Relaxed point defects in Pb2MoO5 (C2/m)

Each is one defect in a periodic cell, named by the atoms that it adds and removes. Nearby atoms may have rearranged, and its site needn't be the most stable one. Unless it was free, the lattice is the bulk crystal's, which may come from another functional.

Tl in place of one Pb atom (Mo10O50Pb19Tl, charge -1), loosely relaxed in r2SCAN:
80
Lattice="-7.1298 8.7265 -0.0246 4.1694 8.7265 6.7603 10.0902 2.9088 -6.711" pbc="T T T"
Pb 4.56 8.724 -5.968
O 7.352 4.437 -5.229
O 7.376 7.253 -5.152
Pb 2.401 11.628 -4.992
O 4.933 5.874 -4.583
O 4.949 11.67 -4.634
Mo 6.684 5.83 -4.378
O 3.019 8.735 -4.064
O 10.143 5.839 -3.985
O 7.259 11.675 -2.861
O -0.003 8.631 -2.731
O 7.075 5.756 -2.634
Mo 3.415 2.878 -2.258
Mo 3.377 8.668 -2.313
Mo 3.371 14.617 -2.257
O 5.122 8.579 -2.063
O 5.171 2.848 -2.029
O 5.118 14.698 -2.017
Pb 0.553 5.782 -1.73
Pb 7.683 8.781 -1.673
Pb 0.574 11.671 -1.712
Pb 7.682 14.509 -1.677
O 2.714 1.464 -1.48
O 2.665 7.257 -1.533
O 9.794 7.304 -1.462
O 2.711 10.073 -1.484
O 9.867 10.238 -1.53
O 9.85 13.068 -1.501
O 2.727 4.279 -1.439
O 2.688 13.218 -1.424
Tl 5.318 11.634 -0.876
Pb -1.596 8.722 -0.832
Pb 5.507 5.851 -0.744
Pb 5.513 17.448 -0.745
O -0.006 1.438 0.034
O -0.033 4.388 0.037
O 0.003 7.251 -0.024
O 7.116 7.269 0.028
O 0.012 10.191 -0.032
O -0.038 13.058 0.017
O 7.131 16.012 0.013
O 7.121 18.943 0.042
O 7.213 10.097 0.072
O 7.196 13.184 0.056
Pb 1.624 8.732 0.718
Pb 1.58 2.932 0.809
Pb 8.681 11.652 0.768
Pb 1.572 14.523 0.799
O -2.736 7.317 1.336
O -2.71 10.128 1.29
O 4.399 7.179 1.429
O 4.436 16.062 1.403
O 4.343 18.872 1.534
O 4.377 10.2 1.621
O -2.76 13.091 1.563
O 4.394 13.064 1.637
Pb -0.604 5.867 1.722
Pb 6.559 8.748 1.738
Pb -0.606 11.59 1.714
Pb 6.551 14.535 1.73
O 1.95 5.81 2.077
O 1.941 11.653 2.07
O 1.972 17.33 2.146
Mo -3.366 8.741 2.177
Mo 3.704 5.819 2.313
Mo 3.73 17.411 2.298
Mo 3.69 11.633 2.369
O 0.13 8.768 2.648
O 0.038 14.481 2.716
O 7.209 11.624 2.758
O -3.051 14.642 4.033
O 4.019 11.627 4.133
Mo 0.454 8.755 4.409
Mo 0.426 14.527 4.459
O 2.202 8.775 4.692
O 2.18 14.558 4.682
Pb 4.729 8.735 5.04
O -0.276 15.938 5.245
O -0.235 13.126 5.299
Pb 2.53 11.618 6.044

Tl in place of one Pb atom (Mo10O50Pb19Tl, charge +1), loosely relaxed in r2SCAN:
80
Lattice="-7.1298 8.7265 -0.0246 4.1694 8.7265 6.7603 10.0902 2.9088 -6.711" pbc="T T T"
Pb 4.577 8.777 -6.051
O 7.369 4.437 -5.355
O 7.285 7.211 -4.976
Pb 2.347 11.637 -4.996
O 4.88 11.607 -4.892
O 4.865 5.624 -4.733
Mo 6.602 5.7 -4.394
Mo 6.585 11.645 -4.434
O 3.105 8.744 -4.041
O 10.27 5.468 -3.905
O 6.957 5.419 -2.656
O -0.225 8.735 -2.715
O 6.704 11.741 -2.647
O 5.291 7.936 -2.352
Mo 3.682 8.654 -2.366
Mo 3.445 2.898 -2.272
Mo 3.676 14.509 -2.268
O 5.275 15.232 -2.345
O 5.215 2.834 -1.991
Pb 0.505 5.821 -1.682
Pb 7.71 8.606 -1.731
Pb 0.459 11.639 -1.716
Pb 7.658 14.536 -1.698
O 2.79 4.376 -1.591
O 9.873 10.081 -1.575
O 3.77 10.27 -1.629
O 9.703 6.911 -1.465
O 2.687 1.576 -1.392
O 2.598 7.639 -1.425
O 9.683 12.895 -1.387
O 3.739 13.033 -1.263
Pb 5.496 17.493 -0.781
Pb 5.483 5.772 -0.71
Pb -1.654 8.734 -0.728
Tl 5.406 11.559 -0.682
O 7.012 10.137 -0.113
O -0.053 1.431 0.023
O -0.058 4.357 0.03
O -0.054 7.245 0.049
O 7.106 7.268 0.013
O -0.012 10.18 0
O 0.023 13.036 0.007
O 6.835 13.108 0.031
O 7.129 16.001 -0.022
O 7.096 18.942 0.037
Pb 1.574 2.862 0.743
Pb 8.583 11.695 0.723
Pb 1.585 8.668 0.794
Pb 1.597 14.567 0.809
O 4.473 10.631 1.281
O 4.377 7.295 1.434
O 4.486 16.211 1.432
O -2.747 10.123 1.497
O -2.729 7.294 1.63
O -2.757 13.199 1.583
O 4.176 19.007 1.6
Pb 6.504 8.733 1.702
Pb -0.578 11.618 1.738
Pb -0.608 5.809 1.755
Pb 6.498 14.684 1.76
O 4.255 13.382 2.031
O 1.882 17.322 1.971
O 1.939 5.993 2.066
O 1.921 11.774 2.108
Mo 3.692 5.927 2.323
Mo 3.62 17.498 2.287
Mo 3.665 11.783 2.393
O 0.054 8.754 2.711
O 0.059 14.654 2.679
O 7.234 11.513 2.754
O -3.036 14.787 4.033
O 4.005 11.427 4.103
Mo 0.444 14.536 4.421
Mo 0.406 8.67 4.46
O 2.151 8.754 4.738
O 2.197 14.474 4.666
Pb 4.698 8.735 5.04
O -0.28 13.099 5.14
O -0.209 15.913 5.305
Pb 2.489 11.591 6.035

Tl in place of one Pb atom (Mo10O50Pb19Tl, atomic moments summing to 0.9 μB), loosely relaxed in r2SCAN:
80
Lattice="-7.1298 8.7265 -0.0246 4.1694 8.7265 6.7603 10.0902 2.9088 -6.711" pbc="T T T"
Pb 4.567 8.759 -6.005
O 7.361 4.421 -5.319
O 7.317 7.219 -5.088
Pb 2.374 11.641 -4.999
O 4.901 11.657 -4.77
O 4.898 5.718 -4.65
Mo 6.651 11.647 -4.473
Mo 6.647 5.745 -4.401
O 10.186 5.709 -3.984
O 3.056 8.703 -4.046
O 7.038 5.571 -2.658
O -0.117 8.661 -2.717
O 6.96 11.688 -2.727
Mo 3.466 2.892 -2.276
Mo 3.505 8.649 -2.32
Mo 3.484 14.58 -2.281
O 5.218 8.229 -2.169
O 5.205 14.959 -2.135
O 5.229 2.842 -2.006
Pb 0.523 5.823 -1.706
Pb 7.668 8.708 -1.716
Pb 0.569 11.684 -1.698
Pb 7.661 14.533 -1.709
O 2.794 4.347 -1.559
O 9.71 7.141 -1.467
O 3.21 10.2 -1.545
O 9.868 10.171 -1.549
O 2.726 1.539 -1.427
O 2.569 7.439 -1.442
O 9.777 12.987 -1.432
O 3.118 13.094 -1.403
Pb -1.614 8.762 -0.768
Pb 5.51 17.449 -0.775
Pb 5.509 5.82 -0.739
Tl 5.336 11.617 -0.699
O -0.025 1.44 0.023
O -0.04 4.381 0.028
O -0.038 7.251 0.024
O 7.11 7.285 0.02
O 7.069 10.132 -0.015
O 0.04 10.197 -0.021
O 0.028 13.067 0.007
O 7.003 13.157 0.037
O 7.139 16.003 -0.003
O 7.102 18.94 0.038
Pb 8.614 11.67 0.716
Pb 1.582 2.901 0.765
Pb 1.613 8.684 0.762
Pb 1.6 14.587 0.803
O 4.396 7.24 1.44
O -2.705 10.123 1.42
O 4.465 16.137 1.411
O -2.741 7.297 1.497
O 4.394 10.336 1.478
O -2.758 13.147 1.54
O 4.244 18.944 1.589
Pb -0.616 5.828 1.74
Pb 6.509 8.734 1.733
Pb -0.562 11.622 1.726
O 4.359 13.168 1.749
Pb 6.515 14.627 1.76
O 1.95 5.902 2.076
O 1.931 11.708 2.113
O 1.923 17.301 2.056
Mo 3.704 5.865 2.31
Mo 3.672 17.449 2.299
Mo 3.681 11.68 2.381
O 0.097 8.774 2.685
O 7.263 11.54 2.742
O 0.058 14.57 2.691
O -3.032 14.67 4.027
O 4.031 11.535 4.126
Mo 0.442 8.721 4.44
Mo 0.438 14.537 4.44
O 2.19 8.768 4.713
O 2.192 14.517 4.675
Pb 4.719 8.738 5.052
O -0.248 13.115 5.215
O -0.244 15.929 5.279
Pb 2.513 11.618 6.033
